Relaxed surfaces of PtSb2La2 (I-42d)

Miller indices refer to the conventional cell with roughly a = 6.7 Å, c = 13.2 Å. A slab's termination, or an adsorbate's site, needn't be the most stable one. Unless it was free, the lattice is the bulk crystal's, which may come from another functional.

A (001) slab (16 La, 8 Pt and 16 Sb atoms), relaxed in r2SCAN+rVV10:
40
Lattice="9.4695 0 0 0 9.4695 0 0 0 28.8994" pbc="T T F"
Pt 0 0 8.589
Sb 2.489 0.121 9.409
Sb 6.981 9.349 9.409
La 4.846 2.384 9.505
Sb 2.441 4.626 9.479
Sb 7.029 4.844 9.479
La 4.624 7.086 9.505
La 9.363 2.559 9.559
La 0.107 6.91 9.559
Pt 2.399 2.314 11.176
Pt 7.071 7.156 11.176
La 7.238 0.17 12.769
Sb 4.638 2.268 12.802
Sb 0.124 2.469 12.806
La 6.958 4.584 12.795
La 2.511 4.886 12.795
Sb 9.346 7 12.806
Sb 4.831 7.202 12.802
La 2.232 9.299 12.769
Pt 4.735 0 14.45
Pt 0 4.735 14.45
Sb 7.003 0.096 16.097
La 0.151 2.224 16.105
La 4.564 2.503 16.131
Sb 7.204 4.611 16.094
Sb 2.266 4.859 16.094
La 4.905 6.966 16.131
La 9.319 7.246 16.105
Sb 2.467 9.373 16.097
Pt 7.049 2.336 17.724
Pt 2.421 7.134 17.724
La 2.175 4.628 19.341
La 7.294 4.842 19.341
La 2.351 0.111 19.394
Sb 9.361 2.294 19.421
Sb 0.109 7.175 19.421
La 7.119 9.358 19.394
Sb 4.855 2.246 19.49
Sb 4.614 7.224 19.49
Pt 4.735 4.735 20.31

A (001) slab (8 La, 4 Pt and 8 Sb atoms), relaxed in r2SCAN+rVV10 with the first 10 atoms held:
20
Lattice="6.6959 0 0 0 6.6959 0 0 0 27.242" pbc="T T F"
Sb 1.51 1.674 11.135
La 4.804 1.674 11.135
La 1.892 5.022 11.135
Sb 5.186 5.022 11.135
Pt 0 3.348 12.792
La 1.674 1.456 14.45
Sb 5.022 1.838 14.45
Sb 1.674 4.858 14.45
La 5.022 5.24 14.45
Pt 3.348 3.348 16.107
Sb 5.06 1.599 7.815
Sb 1.636 5.097 7.815
La 1.706 1.763 7.871
La 4.99 4.932 7.871
Pt 0 0 9.522
La 5.217 1.657 17.706
La 1.479 5.039 17.706
Sb 1.729 1.813 17.826
Sb 4.967 4.883 17.826
Pt 3.348 0 18.83

A (100) slab (16 La, 8 Pt and 16 Sb atoms), relaxed in r2SCAN+rVV10:
40
Lattice="6.6959 0 0 0 13.2594 0 0 0 29.0319" pbc="T T F"
Pt 6.668 0.066 8.539
Sb 1.807 1.805 9.217
La 5.054 8.232 9.337
Sb 5.082 11.473 9.481
La 1.54 4.987 9.551
Sb 4.918 5 9.551
Sb 1.697 8.288 9.599
La 1.88 11.595 9.583
La 4.95 1.775 9.751
Pt 3.312 6.675 11.209
Pt 6.694 9.913 11.156
La 1.65 1.659 12.598
Sb 5.025 8.296 12.698
Sb 1.838 4.967 12.845
Sb 1.493 11.604 12.846
La 4.795 11.602 12.832
La 5.253 4.992 12.861
Sb 5.011 1.662 13.004
La 1.668 8.288 13.061
Pt 6.676 0.012 14.527
Pt 3.328 3.303 14.505
Sb 1.663 1.653 16.027
La 5.016 8.286 15.971
La 1.447 4.972 16.2
Sb 4.84 4.97 16.186
La 1.905 11.583 16.171
Sb 5.186 11.608 16.187
Sb 1.677 8.278 16.333
La 4.998 1.656 16.434
Pt 6.66 9.9 17.823
Pt 3.346 6.661 17.876
La 1.602 1.54 19.281
La 5.228 4.98 19.449
Sb 5.045 8.286 19.433
Sb 1.57 11.574 19.481
La 4.888 11.587 19.481
Sb 1.734 5.101 19.55
La 1.706 8.342 19.695
Sb 5.155 1.51 19.815
Pt 3.32 3.249 20.493

A (101) slab (12 La, 6 Pt and 12 Sb atoms), relaxed in r2SCAN+rVV10 with the first 14 atoms held:
30
Lattice="6.6959 0 0 -3.348 7.4271 0 0 0 32.2716" pbc="T T F"
La 1.456 3.684 12.497
Sb 4.858 3.684 12.497
La -1.674 6.741 13.797
Sb 1.674 6.569 14.138
Pt 3.348 4.409 14.739
Sb 1.838 2.175 15.486
La 5.24 2.175 15.486
Pt 0 7.368 16.233
Sb -1.674 5.208 16.834
La 1.674 5.035 17.175
La 1.456 0.665 18.475
Sb 4.858 0.665 18.475
La -1.674 3.723 19.774
Sb 1.674 3.55 20.115
La 1.595 2.326 7.969
Sb 4.948 2.132 8.06
Pt 6.624 0.069 9.014
Sb 1.832 5.171 9.377
La -1.481 5.117 9.532
Pt 3.31 2.951 10.251
Sb 1.741 0.746 10.875
La 5.023 0.627 11.198
Pt 3.37 1.407 20.761
Sb -1.504 6.621 21.503
La 1.912 6.595 21.53
Pt -0.047 4.337 22.173
Sb 5.053 2.168 22.869
La 1.696 2.12 23.124
La -1.82 4.989 24.315
Sb 1.509 5.079 24.445

A (105) slab (20 La, 10 Pt and 20 Sb atoms), relaxed in r2SCAN+rVV10 with the first 19 atoms held:
50
Lattice="6.6959 0 0 -3.348 18.0049 0 0 0 28.3365" pbc="T T F"
La 1.674 4.405 11.907
Pt 0 17.333 12.135
La -1.892 12.054 12.443
Sb 1.51 12.054 12.443
Pt 0 6.775 12.751
La 5.022 1.698 12.979
Sb 1.674 1.342 13.12
Sb -1.51 8.941 13.676
La 1.892 8.941 13.676
Sb 1.674 16.54 14.232
La -1.674 16.184 14.372
Pt 0 11.108 14.6
Sb 1.51 5.828 14.908
La 4.804 5.828 14.908
Pt 0 0.549 15.217
La 1.674 13.477 15.445
Sb -1.674 13.122 15.585
La 1.892 2.716 16.141
Sb 5.186 2.716 16.141
Sb 1.686 4.378 8.228
La 5.257 3.547 8.807
Pt 2.821 2.319 9.311
Sb -1.71 11.012 9.282
La 1.586 10.684 9.536
Sb 4.73 0.448 9.938
Pt 3.36 5.583 9.922
La 1.332 0.23 10.063
Pt -0.109 12.986 10.521
Sb 1.638 7.696 10.632
La 5.013 7.989 10.556
Sb -1.597 15.219 11.077
La 1.775 15.217 11.199
Sb 5.093 4.791 11.796
Sb 1.689 10.232 16.745
La -1.63 9.945 16.925
Pt 0.011 4.847 17.015
Sb -1.824 17.6 17.353
La 1.422 17.653 17.365
Pt 3.255 12.355 17.644
La 1.748 7.037 17.925
Sb 5.091 6.88 18.088
La -1.551 14.456 18.594
Sb 1.764 14.503 18.726
La 4.954 3.808 19.215
Sb 1.607 4.013 19.205
Pt 3.222 16.755 19.287
Sb -1.855 11.452 19.831
La 1.507 11.549 19.754
La 1.559 1.018 20.247
Sb 4.982 0.787 20.474
